Relaxed structures from a DFT study of As on Ga's site at the intrinsic stacking fault on (111) in GaN (F-43m)

They can include metastable forms and reference structures, such as a clean host or a free molecule. Learned potentials proposed many of the starting structures, and made any amorphous part.

A guest at one site (AsGa95N96), relaxed in r2SCAN:
192
Lattice="9.543 -5.5097 0 0 11.0193 0 0 0 20.7713" pbc="T T T"
Ga 4.776 -2.755 0.004
Ga 7.957 -2.753 0.002
Ga 0.007 0.002 0
Ga 6.366 0.001 0.004
Ga 7.96 2.757 -0.001
Ga 0.004 5.51 0.004
Ga 3.186 5.509 0.004
Ga 6.37 5.512 -0.001
Ga 1.597 8.264 0.002
N 0.011 0.004 1.949
N 3.192 0.002 1.941
N 1.6 2.76 1.941
N 4.803 2.771 1.922
N 7.969 2.76 1.947
N 6.377 5.518 1.948
N 4.781 -2.751 1.954
N 7.963 -2.75 1.95
N 6.371 0.004 1.953
N 0.01 5.512 1.954
N 3.191 5.512 1.953
N 1.602 8.268 1.95
Ga 6.373 -3.667 2.597
Ga 1.603 -0.914 2.595
Ga 4.78 -0.913 2.601
Ga 7.962 -0.915 2.601
Ga 0.012 1.841 2.595
Ga 6.377 1.844 2.593
Ga 3.214 1.853 2.554
Ga 1.601 4.592 2.601
Ga 4.787 4.598 2.593
Ga 7.964 4.596 2.592
Ga 0.013 7.349 2.597
Ga 3.191 7.349 2.601
N 6.378 -3.666 4.549
N 1.601 -0.907 4.547
N 0.017 1.836 4.547
N 6.389 1.845 4.541
N 3.249 1.874 4.47
N 4.795 4.607 4.541
N 7.963 4.595 4.546
N 0.016 7.353 4.549
N 4.781 -0.913 4.552
N 7.965 -0.916 4.55
N 1.602 4.593 4.552
N 3.191 7.353 4.55
Ga 1.666 0.959 5.142
Ga 7.966 -4.592 5.179
Ga 3.188 -1.828 5.199
Ga 6.373 -1.83 5.197
Ga 4.792 0.933 5.19
Ga 7.968 0.921 5.195
Ga 0.013 3.671 5.199
Ga 3.207 3.68 5.19
Ga 6.372 3.676 5.194
Ga 1.603 6.43 5.197
Ga 4.783 6.437 5.195
Ga 0.008 9.191 5.178
N 1.954 1.126 6.977
N 6.374 -1.851 7.149
N 4.861 0.917 7.139
N 7.973 0.896 7.145
N 3.227 3.748 7.139
N 6.356 3.668 7.146
N 1.586 6.442 7.149
N 4.765 6.453 7.145
N 3.175 -1.828 7.151
N 9.483 3.629 7.158
N 0.006 3.66 7.151
N 7.888 6.394 7.158
Ga 7.957 -2.76 7.808
Ga 4.771 -2.745 7.799
As 0.012 0.004 7.809
Ga 3.245 0.029 7.766
Ga 6.396 -0.018 7.798
Ga 4.763 2.748 7.783
Ga 7.904 2.711 7.812
Ga 1.649 2.793 7.766
Ga 0.01 5.5 7.799
Ga 3.185 5.545 7.798
Ga 6.302 5.486 7.812
Ga 1.591 8.267 7.808
N 3.16 -0.009 9.728
N 6.349 -0.019 9.749
N 9.529 -0.015 9.749
N 1.574 2.738 9.728
N 4.753 2.742 9.739
N 3.16 5.504 9.749
N 4.753 8.257 9.749
N 7.936 -2.775 9.752
N 7.922 2.727 9.756
N 6.324 5.494 9.756
N 9.459 5.459 9.836
N 1.567 8.257 9.752
Ga 9.534 -1.855 10.389
Ga 6.344 -1.848 10.397
Ga 1.572 0.905 10.381
Ga 4.754 0.906 10.385
Ga 7.934 0.892 10.402
Ga 9.508 3.617 10.43
Ga 3.164 3.66 10.385
Ga 6.336 3.656 10.402
Ga 1.574 6.415 10.397
Ga 4.741 6.422 10.402
Ga 7.889 6.422 10.431
Ga 3.163 9.18 10.389
N 6.346 -1.847 12.344
N 9.528 -1.849 12.338
N 1.571 0.905 12.33
N 4.755 0.907 12.335
N 7.937 0.903 12.347
N 3.165 3.661 12.335
N 6.346 3.662 12.348
N 1.575 6.416 12.344
N 4.753 6.418 12.347
N 3.164 9.173 12.338
N 9.526 3.648 12.366
N 7.923 6.422 12.366
Ga 7.937 -2.759 12.996
Ga 3.164 -0.01 12.981
Ga 6.344 -0.011 12.987
Ga 9.529 -0.013 12.988
Ga 1.576 2.742 12.981
Ga 4.753 2.742 12.985
Ga 7.932 2.737 13
Ga 3.164 5.496 12.987
Ga 6.338 5.497 13
Ga 9.524 5.497 12.981
Ga 1.581 8.249 12.996
Ga 4.755 8.256 12.988
N 7.943 -2.759 14.941
N 3.171 -0.007 14.93
N 6.351 -0.007 14.935
N 9.533 -0.008 14.936
N 1.581 2.746 14.93
N 4.761 2.746 14.933
N 7.941 2.746 14.944
N 3.171 5.5 14.935
N 6.35 5.501 14.944
N 9.534 5.503 14.931
N 1.584 8.255 14.941
N 4.762 8.257 14.936
Ga 9.535 -3.68 15.581
Ga 4.761 -0.926 15.581
Ga 7.942 -0.923 15.585
Ga 3.171 1.829 15.579
Ga 6.351 1.829 15.585
Ga 9.535 1.828 15.585
Ga 1.581 4.583 15.581
Ga 4.761 4.582 15.585
Ga 7.946 4.585 15.583
Ga 3.174 7.336 15.585
Ga 6.353 7.34 15.585
Ga 1.582 10.094 15.581
N 9.541 -3.676 17.528
N 4.768 -0.923 17.529
N 7.948 -0.92 17.532
N 3.178 1.833 17.527
N 6.359 1.833 17.531
N 9.541 1.832 17.533
N 1.587 4.587 17.529
N 4.769 4.587 17.531
N 7.954 4.59 17.529
N 3.179 7.34 17.532
N 6.359 7.343 17.533
N 1.589 10.097 17.528
Ga 6.359 -1.839 18.179
Ga 9.54 -1.839 18.176
Ga 1.589 0.915 18.175
Ga 4.769 0.914 18.175
Ga 7.95 0.916 18.18
Ga 3.178 3.67 18.175
Ga 6.364 3.672 18.172
Ga 1.589 6.423 18.179
Ga 4.77 6.424 18.18
Ga 7.952 6.426 18.177
Ga 0 9.18 18.177
Ga 3.179 9.178 18.176
N 7.959 -4.589 20.125
N 3.186 -1.839 20.123
N 6.365 -1.836 20.127
N 1.596 0.919 20.122
N 4.777 0.918 20.121
N 7.956 0.919 20.128
N 0.002 3.675 20.123
N 3.186 3.674 20.121
N 6.375 3.678 20.117
N 1.594 6.427 20.127
N 4.776 6.427 20.128
N 0.007 9.184 20.125
Ga 3.187 -0.002 20.767
Ga 1.594 2.757 20.767
Ga 4.785 2.76 20.755

A guest at one site (AsGa95N96), relaxed in r2SCAN:
192
Lattice="9.543 -5.5097 0 0 11.0193 0 0 0 20.7713" pbc="T T T"
Ga 4.772 -2.755 -0.001
Ga 7.956 -2.757 0.002
Ga 0.002 -0.001 0.007
Ga 3.181 -0.002 0.002
Ga 6.364 -0.001 0.002
Ga 1.591 2.753 0.002
Ga 4.775 2.755 -0.001
Ga 7.955 2.755 0.002
Ga 0.002 5.507 -0.001
Ga 3.183 5.509 0.002
Ga 6.366 5.508 0.002
Ga 1.592 8.265 0.002
N 4.769 -2.753 1.945
N 4.778 2.756 1.946
N 0.002 5.504 1.946
N 7.957 -2.759 1.951
N 0.002 -0.001 1.958
N 3.18 -0.001 1.951
N 6.364 -0.001 1.952
N 1.59 2.751 1.951
N 7.956 2.757 1.951
N 3.183 5.509 1.952
N 6.367 5.508 1.951
N 1.591 8.267 1.951
Ga 6.359 -3.671 2.591
Ga 1.591 -0.918 2.61
Ga 4.771 -0.918 2.598
Ga 7.955 -0.922 2.598
Ga 0.002 1.834 2.611
Ga 3.188 1.838 2.592
Ga 6.366 1.837 2.598
Ga 1.592 4.587 2.598
Ga 4.776 4.592 2.598
Ga 7.956 4.591 2.611
Ga 0.002 7.34 2.592
Ga 3.181 7.347 2.598
N 6.349 -3.665 4.533
N 4.767 -0.915 4.546
N 7.954 -0.927 4.547
N 3.198 1.844 4.534
N 6.371 1.839 4.547
N 1.593 4.583 4.547
N 4.78 4.595 4.547
N 0.002 7.328 4.534
N 3.176 7.348 4.546
N 1.588 -0.917 4.568
N 0.002 1.83 4.568
N 7.96 4.593 4.568
Ga 7.93 -4.578 5.203
Ga 3.182 -1.837 5.202
Ga 6.356 -1.833 5.194
Ga 1.616 0.931 5.203
Ga 4.781 0.922 5.194
Ga 7.955 0.908 5.194
Ga 0.002 3.67 5.202
Ga 3.191 3.676 5.194
Ga 6.366 3.673 5.202
Ga 1.592 6.418 5.194
Ga 4.766 6.432 5.194
Ga 0.002 9.154 5.203
N 7.76 -4.48 7.149
N 6.334 -1.809 7.141
N 4.813 0.929 7.141
N 7.945 0.878 7.141
N 3.212 3.699 7.141
N 1.602 6.387 7.141
N 4.734 6.438 7.141
N 3.181 -1.837 7.153
N 1.784 1.026 7.15
N 0.002 3.669 7.153
N 6.367 3.673 7.153
N 0.003 8.962 7.15
As 0.002 -0.001 7.605
Ga 4.775 -2.756 7.793
Ga 7.92 -2.698 7.805
Ga 3.25 -0.001 7.806
Ga 6.364 0 7.798
Ga 7.922 2.696 7.805
Ga 1.626 2.81 7.805
Ga 4.773 2.753 7.793
Ga 0.002 5.509 7.793
Ga 3.183 5.508 7.798
Ga 6.297 5.509 7.805
Ga 1.626 8.205 7.806
N 0.003 -0.001 9.619
N 4.777 -2.758 9.745
N 7.953 -2.742 9.749
N 3.196 -0.007 9.749
N 7.943 2.745 9.749
N 1.594 2.768 9.749
N 4.771 2.752 9.745
N 0.002 5.512 9.745
N 6.351 5.503 9.749
N 1.604 8.255 9.749
N 6.364 -0.001 9.75
N 3.183 5.508 9.75
Ga 7.942 -4.585 10.348
Ga 1.606 0.924 10.349
Ga 0.002 9.167 10.349
Ga 3.189 -1.841 10.394
Ga 6.358 -1.834 10.399
Ga 4.78 0.92 10.399
Ga 7.954 0.91 10.399
Ga 0.002 3.678 10.394
Ga 3.189 3.676 10.399
Ga 6.359 3.669 10.394
Ga 1.593 6.42 10.399
Ga 4.768 6.43 10.399
N 7.961 -4.596 12.303
N 3.184 -1.838 12.34
N 6.362 -1.838 12.344
N 1.587 0.914 12.303
N 4.774 0.919 12.344
N 7.956 0.916 12.344
N 0.002 3.673 12.339
N 3.185 3.672 12.344
N 6.363 3.671 12.339
N 1.592 6.425 12.344
N 4.773 6.428 12.344
N 0.002 9.189 12.303
Ga 4.772 -2.755 12.989
Ga 7.956 -2.76 12.973
Ga 0.002 -0.001 12.965
Ga 3.179 0 12.974
Ga 6.364 -0.001 12.988
Ga 1.592 2.749 12.974
Ga 4.775 2.754 12.989
Ga 7.958 2.757 12.974
Ga 0.002 5.507 12.989
Ga 3.183 5.508 12.988
Ga 6.368 5.51 12.973
Ga 1.59 8.266 12.974
N 4.772 -2.755 14.935
N 7.954 -2.76 14.924
N 0.002 -0.001 14.915
N 3.18 0.001 14.924
N 6.364 -0.001 14.935
N 1.593 2.75 14.924
N 4.775 2.755 14.935
N 7.958 2.755 14.924
N 0.002 5.506 14.935
N 3.183 5.508 14.935
N 6.367 5.511 14.924
N 1.589 8.265 14.924
Ga 6.364 -3.674 15.578
Ga 1.591 -0.918 15.573
Ga 4.771 -0.917 15.579
Ga 7.954 -0.923 15.579
Ga 0.002 1.833 15.573
Ga 3.184 1.836 15.578
Ga 6.367 1.837 15.579
Ga 1.593 4.587 15.579
Ga 4.776 4.592 15.579
Ga 7.956 4.591 15.573
Ga 0.002 7.345 15.578
Ga 3.18 7.346 15.579
N 6.364 -3.674 17.527
N 1.591 -0.919 17.523
N 4.772 -0.918 17.527
N 7.954 -0.921 17.527
N 0.002 1.834 17.523
N 3.183 1.835 17.527
N 6.366 1.836 17.527
N 1.593 4.589 17.527
N 4.775 4.591 17.527
N 7.956 4.591 17.523
N 0.002 7.345 17.527
N 3.182 7.346 17.527
Ga 7.955 -4.593 18.175
Ga 3.181 -1.837 18.174
Ga 6.363 -1.838 18.176
Ga 1.592 0.917 18.175
Ga 4.774 0.918 18.176
Ga 7.955 0.916 18.176
Ga 0.002 3.67 18.174
Ga 3.184 3.672 18.176
Ga 6.366 3.673 18.174
Ga 1.592 6.426 18.176
Ga 4.773 6.427 18.176
Ga 0.002 9.182 18.175
N 7.956 -4.593 20.124
N 3.182 -1.837 20.122
N 6.365 -1.838 20.125
N 1.591 0.916 20.124
N 4.773 0.917 20.125
N 7.954 0.918 20.125
N 0.002 3.67 20.122
N 3.182 3.672 20.125
N 6.365 3.673 20.122
N 1.593 6.427 20.125
N 4.774 6.426 20.125
N 0.002 9.183 20.124

A guest at one site (AsGa95N96), relaxed in r2SCAN:
192
Lattice="9.543 -5.5097 0 0 11.0193 0 0 0 20.7713" pbc="T T T"
Ga 7.943 -2.759 0.002
Ga 3.171 -0.006 0.003
Ga 6.353 -0.004 0
Ga 9.535 -0.005 0.001
Ga 1.581 2.749 0.003
Ga 4.759 2.747 0.008
Ga 7.945 2.749 0.005
Ga 3.173 5.503 0
Ga 6.354 5.505 0.005
Ga 9.534 5.504 0.003
Ga 1.583 8.257 0.002
Ga 4.764 8.259 0.001
N 7.95 -2.755 1.95
N 3.178 -0.003 1.95
N 6.359 0 1.947
N 9.541 -0.001 1.949
N 1.587 2.753 1.95
N 3.18 5.506 1.947
N 1.59 8.261 1.95
N 4.77 8.262 1.949
N 4.768 2.752 1.953
N 7.953 2.754 1.952
N 6.362 5.509 1.952
N 9.541 5.508 1.95
Ga 6.362 -3.674 2.601
Ga 9.54 -3.674 2.597
Ga 4.77 -0.92 2.596
Ga 7.949 -0.917 2.596
Ga 3.178 1.834 2.597
Ga 6.362 1.837 2.597
Ga 1.589 4.59 2.596
Ga 4.772 4.59 2.597
Ga 7.952 4.59 2.602
Ga 0 7.345 2.601
Ga 3.181 7.342 2.596
Ga 1.588 10.098 2.597
N 6.369 -3.67 4.55
N 1.595 -0.918 4.545
N 4.776 -0.917 4.543
N 7.953 -0.911 4.542
N 0.003 1.839 4.545
N 3.186 1.839 4.542
N 6.371 1.842 4.543
N 1.594 4.594 4.543
N 4.781 4.595 4.543
N 3.188 7.342 4.542
N 0.007 7.35 4.55
N 7.959 4.594 4.551
Ga 7.96 -4.589 5.2
Ga 3.187 -1.841 5.185
Ga 6.367 -1.833 5.196
Ga 1.596 0.921 5.189
Ga 4.781 0.923 5.184
Ga 7.958 0.924 5.196
Ga 0 3.679 5.185
Ga 3.191 3.678 5.184
Ga 6.369 3.676 5.197
Ga 1.597 6.43 5.196
Ga 4.78 6.429 5.196
Ga 0.007 9.187 5.2
N 6.374 -1.831 7.145
N 9.542 -1.824 7.128
N 1.607 0.927 7.135
N 4.794 0.928 7.125
N 7.965 0.929 7.144
N 3.201 3.687 7.125
N 6.373 3.679 7.147
N 1.602 6.435 7.145
N 4.788 6.432 7.144
N 3.192 9.175 7.128
N 7.968 -4.588 7.151
N 0.011 9.193 7.152
Ga 7.965 -2.75 7.795
Ga 4.784 -2.75 7.792
Ga 0.023 0.012 7.8
Ga 3.21 -0.003 7.757
Ga 6.376 0.008 7.793
Ga 1.603 2.781 7.757
Ga 4.779 2.759 7.792
Ga 7.963 2.763 7.798
Ga 0.011 5.517 7.792
Ga 3.195 5.517 7.793
Ga 6.375 5.514 7.798
Ga 1.601 8.272 7.795
N 4.789 -2.749 9.739
N 3.238 -0.018 9.676
N 6.387 0.006 9.737
N 1.604 2.812 9.676
N 4.78 2.759 9.74
N 0.015 5.521 9.739
N 3.199 5.527 9.737
N 7.969 -2.76 9.752
N 0.043 0.024 9.762
N 7.966 2.769 9.751
N 6.381 5.514 9.751
N 1.595 8.28 9.752
Ga 1.689 0.975 10.318
Ga 7.977 -4.596 10.384
Ga 3.197 -1.821 10.374
Ga 6.378 -1.829 10.384
Ga 4.785 0.92 10.397
Ga 7.97 0.924 10.388
Ga 0.022 3.678 10.374
Ga 3.19 3.683 10.397
Ga 6.365 3.674 10.391
Ga 1.606 6.437 10.384
Ga 4.786 6.439 10.388
Ga 0.008 9.205 10.384
N 2.099 1.212 12.097
N 6.394 -1.851 12.336
N 3.187 -1.815 12.329
N 4.897 0.91 12.341
N 7.995 0.911 12.336
N 0.022 3.666 12.329
N 6.357 3.669 12.34
N 3.238 3.785 12.341
N 1.595 6.462 12.336
N 4.787 6.467 12.336
N 9.483 3.678 12.376
N 7.927 6.372 12.376
Ga 3.26 0.041 12.947
Ga 1.666 2.802 12.947
Ga 7.978 -2.755 12.985
Ga 4.783 -2.73 12.978
As 0.033 0.018 13.019
Ga 6.424 -0.017 12.989
Ga 4.757 2.746 12.964
Ga 7.905 2.724 13.002
Ga 0.027 5.506 12.978
Ga 6.312 5.484 13.002
Ga 3.198 5.57 12.989
Ga 1.604 8.286 12.985
N 7.941 -2.77 14.931
N 3.159 -0.008 14.915
N 6.357 -0.021 14.941
N 9.534 -0.011 14.93
N 1.573 2.739 14.915
N 4.75 2.742 14.927
N 7.921 2.727 14.946
N 3.161 5.515 14.941
N 6.323 5.495 14.946
N 1.572 8.261 14.931
N 4.758 8.262 14.93
N 9.444 5.452 14.985
Ga 9.526 -3.675 15.581
Ga 4.753 -0.924 15.576
Ga 7.946 -0.93 15.585
Ga 3.161 1.824 15.571
Ga 6.329 1.811 15.586
Ga 9.526 1.823 15.579
Ga 7.868 4.542 15.626
Ga 1.577 4.578 15.576
Ga 4.733 4.574 15.586
Ga 3.168 7.345 15.585
Ga 6.343 7.337 15.579
Ga 1.581 10.086 15.581
N 9.528 -3.687 17.525
N 4.755 -0.926 17.527
N 7.942 -0.929 17.532
N 3.164 1.826 17.525
N 6.342 1.824 17.535
N 9.53 1.828 17.527
N 1.576 4.58 17.527
N 4.751 4.58 17.535
N 3.167 7.341 17.532
N 6.348 7.338 17.527
N 1.572 10.094 17.525
N 7.92 4.572 17.56
Ga 6.347 -1.844 18.175
Ga 9.531 -1.846 18.178
Ga 1.578 0.91 18.177
Ga 4.752 0.908 18.179
Ga 7.938 0.91 18.177
Ga 3.163 3.661 18.179
Ga 6.332 3.655 18.197
Ga 9.526 3.662 18.18
Ga 1.578 6.418 18.175
Ga 4.758 6.419 18.177
Ga 7.935 6.418 18.18
Ga 3.167 9.176 18.178
N 6.353 -1.841 20.123
N 9.534 -1.843 20.125
N 1.58 0.912 20.124
N 4.76 0.912 20.127
N 7.944 0.913 20.125
N 3.17 3.665 20.127
N 6.348 3.665 20.139
N 9.535 3.667 20.127
N 1.582 6.421 20.123
N 4.764 6.422 20.125
N 7.944 6.424 20.127
N 3.171 9.177 20.125

A guest at one site (AsGa95N96), relaxed in r2SCAN:
192
Lattice="9.543 -5.5097 0 0 11.0193 0 0 0 20.7713" pbc="T T T"
Ga 4.79 -2.765 0.008
Ga 7.968 -2.764 0.003
Ga 0.015 -0.008 0.003
Ga 3.195 -0.007 0.005
Ga 6.375 -0.009 0
Ga 1.606 2.748 0.002
Ga 4.785 2.747 0.001
Ga 7.966 2.745 0.002
Ga 0.014 5.502 0.001
Ga 3.196 5.503 0
Ga 6.378 5.501 0.003
Ga 1.604 8.256 0.005
N 7.962 -2.76 1.95
N 6.369 -0.006 1.947
N 4.778 2.75 1.949
N 7.959 2.749 1.95
N 1.599 2.752 1.95
N 0.008 5.506 1.949
N 3.19 5.507 1.947
N 6.371 5.504 1.95
N 4.781 -2.76 1.953
N 0.008 -0.005 1.95
N 3.187 -0.003 1.952
N 1.596 8.261 1.952
Ga 6.371 -3.678 2.597
Ga 1.597 -0.922 2.602
Ga 4.777 -0.922 2.597
Ga 7.96 -0.922 2.596
Ga 0.009 1.833 2.597
Ga 3.187 1.833 2.601
Ga 6.368 1.83 2.596
Ga 1.6 4.59 2.596
Ga 4.778 4.587 2.596
Ga 7.961 4.586 2.597
Ga 0.006 7.343 2.601
Ga 3.187 7.344 2.597
N 6.363 -3.674 4.542
N 4.768 -0.917 4.542
N 7.954 -0.918 4.543
N 0.003 1.837 4.544
N 3.18 1.837 4.549
N 6.361 1.83 4.542
N 1.596 4.596 4.542
N 4.772 4.59 4.543
N 7.954 4.589 4.544
N -0.001 7.347 4.549
N 3.178 7.349 4.542
N 1.59 -0.918 4.551
Ga 7.953 -4.592 5.189
Ga 3.18 -1.836 5.197
Ga 6.358 -1.834 5.184
Ga 1.589 0.918 5.2
Ga 4.769 0.917 5.196
Ga 7.952 0.917 5.196
Ga 0.006 3.676 5.185
Ga 3.181 3.674 5.196
Ga 6.362 3.666 5.185
Ga 1.591 6.431 5.196
Ga 4.768 6.43 5.184
Ga -0.001 9.184 5.2
N 7.942 -4.585 7.135
N 3.176 -1.833 7.147
N 6.348 -1.826 7.125
N 4.761 0.92 7.144
N 7.947 0.923 7.145
N 0.007 3.683 7.128
N 3.175 3.676 7.145
N 6.357 3.662 7.128
N 1.584 6.436 7.144
N 4.755 6.435 7.125
N 1.581 0.919 7.151
N 9.538 3.681 7.151
Ga 9.526 -5.5 7.8
Ga 4.77 -2.754 7.792
Ga 7.946 -2.732 7.757
Ga 3.174 0.001 7.797
Ga 6.354 0.004 7.793
Ga 9.538 0.005 7.791
Ga 1.584 2.757 7.795
Ga 4.765 2.757 7.791
Ga 7.948 2.759 7.795
Ga 3.173 5.515 7.793
Ga 6.339 5.504 7.757
Ga 1.586 8.27 7.797
N 4.769 -2.753 9.74
N 7.945 -2.7 9.676
N 6.35 0.015 9.737
N 9.534 0.009 9.739
N 4.76 2.758 9.739
N 3.162 5.513 9.737
N 6.311 5.489 9.676
N 9.505 -5.488 9.762
N 3.167 0.002 9.75
N 1.58 2.748 9.751
N 7.954 2.767 9.751
N 1.583 8.276 9.75
Ga 7.86 -4.538 10.318
Ga 3.184 -1.838 10.391
Ga 6.359 -1.83 10.397
Ga 9.527 -1.834 10.374
Ga 1.572 0.911 10.384
Ga 4.763 0.927 10.388
Ga 7.943 0.925 10.384
Ga 3.17 3.678 10.384
Ga 6.351 3.686 10.374
Ga 9.54 3.693 10.383
Ga 1.579 6.431 10.388
Ga 4.764 6.427 10.397
N 7.45 -4.301 12.097
N 3.192 -1.843 12.34
N 9.527 -1.846 12.329
N 6.311 -1.727 12.34
N 7.954 0.949 12.335
N 4.762 0.955 12.336
N 3.155 3.656 12.335
N 6.362 3.692 12.329
N 1.554 6.418 12.336
N 4.651 6.417 12.34
N 1.622 0.86 12.375
N 0.066 9.184 12.375
Ga 7.883 -2.71 12.947
Ga 6.289 5.548 12.947
As 9.516 -5.494 13.019
Ga 4.791 -2.766 12.964
Ga 3.237 -0.029 13.002
Ga 9.521 -0.006 12.978
Ga 6.351 0.058 12.989
Ga 1.57 2.752 12.985
Ga 4.766 2.777 12.978
Ga 7.945 2.774 12.985
Ga 3.125 5.49 12.989
Ga 1.643 8.231 13.002
N 4.799 -2.771 14.927
N 7.976 -2.773 14.915
N 3.226 -0.017 14.946
N 6.388 0.003 14.941
N 1.608 2.738 14.93
N 4.791 2.749 14.93
N 7.976 2.748 14.93
N 0.015 5.496 14.93
N 3.192 5.486 14.941
N 6.39 5.499 14.915
N 1.628 8.234 14.946
N 0.105 -0.06 14.985
Ga 6.388 -3.688 15.571
Ga 1.681 -0.97 15.625
Ga 4.815 -0.938 15.586
Ga 7.972 -0.934 15.576
Ga 0.023 1.833 15.581
Ga 3.206 1.825 15.579
Ga 6.381 1.833 15.585
Ga 1.603 4.577 15.585
Ga 4.795 4.583 15.576
Ga 7.967 4.574 15.581
Ga 0.023 7.33 15.579
Ga 3.22 7.318 15.586
N 6.385 -3.686 17.525
N 4.797 -0.933 17.535
N 7.973 -0.932 17.527
N 0.02 1.82 17.525
N 3.201 1.826 17.527
N 6.382 1.829 17.532
N 1.607 4.578 17.532
N 4.794 4.581 17.527
N 7.977 4.582 17.525
N 0.019 7.335 17.527
N 3.206 7.331 17.535
N 1.628 -0.94 17.56
Ga 7.971 -4.602 18.177
Ga 3.216 -1.857 18.197
Ga 6.386 -1.851 18.179
Ga 1.614 0.906 18.18
Ga 4.791 0.907 18.177
Ga 7.971 0.906 18.175
Ga 0.018 3.661 18.178
Ga 3.201 3.663 18.175
Ga 6.382 3.664 18.178
Ga 1.611 6.417 18.177
Ga 4.796 6.415 18.179
Ga 0.023 9.169 18.18
N 7.968 -4.6 20.124
N 3.2 -1.848 20.139
N 6.379 -1.847 20.126
N 1.605 0.911 20.127
N 4.785 0.91 20.125
N 7.966 0.909 20.123
N 0.015 3.664 20.125
N 3.196 3.666 20.123
N 6.377 3.665 20.125
N 1.605 6.421 20.125
N 4.789 6.419 20.126
N 0.013 9.174 20.127
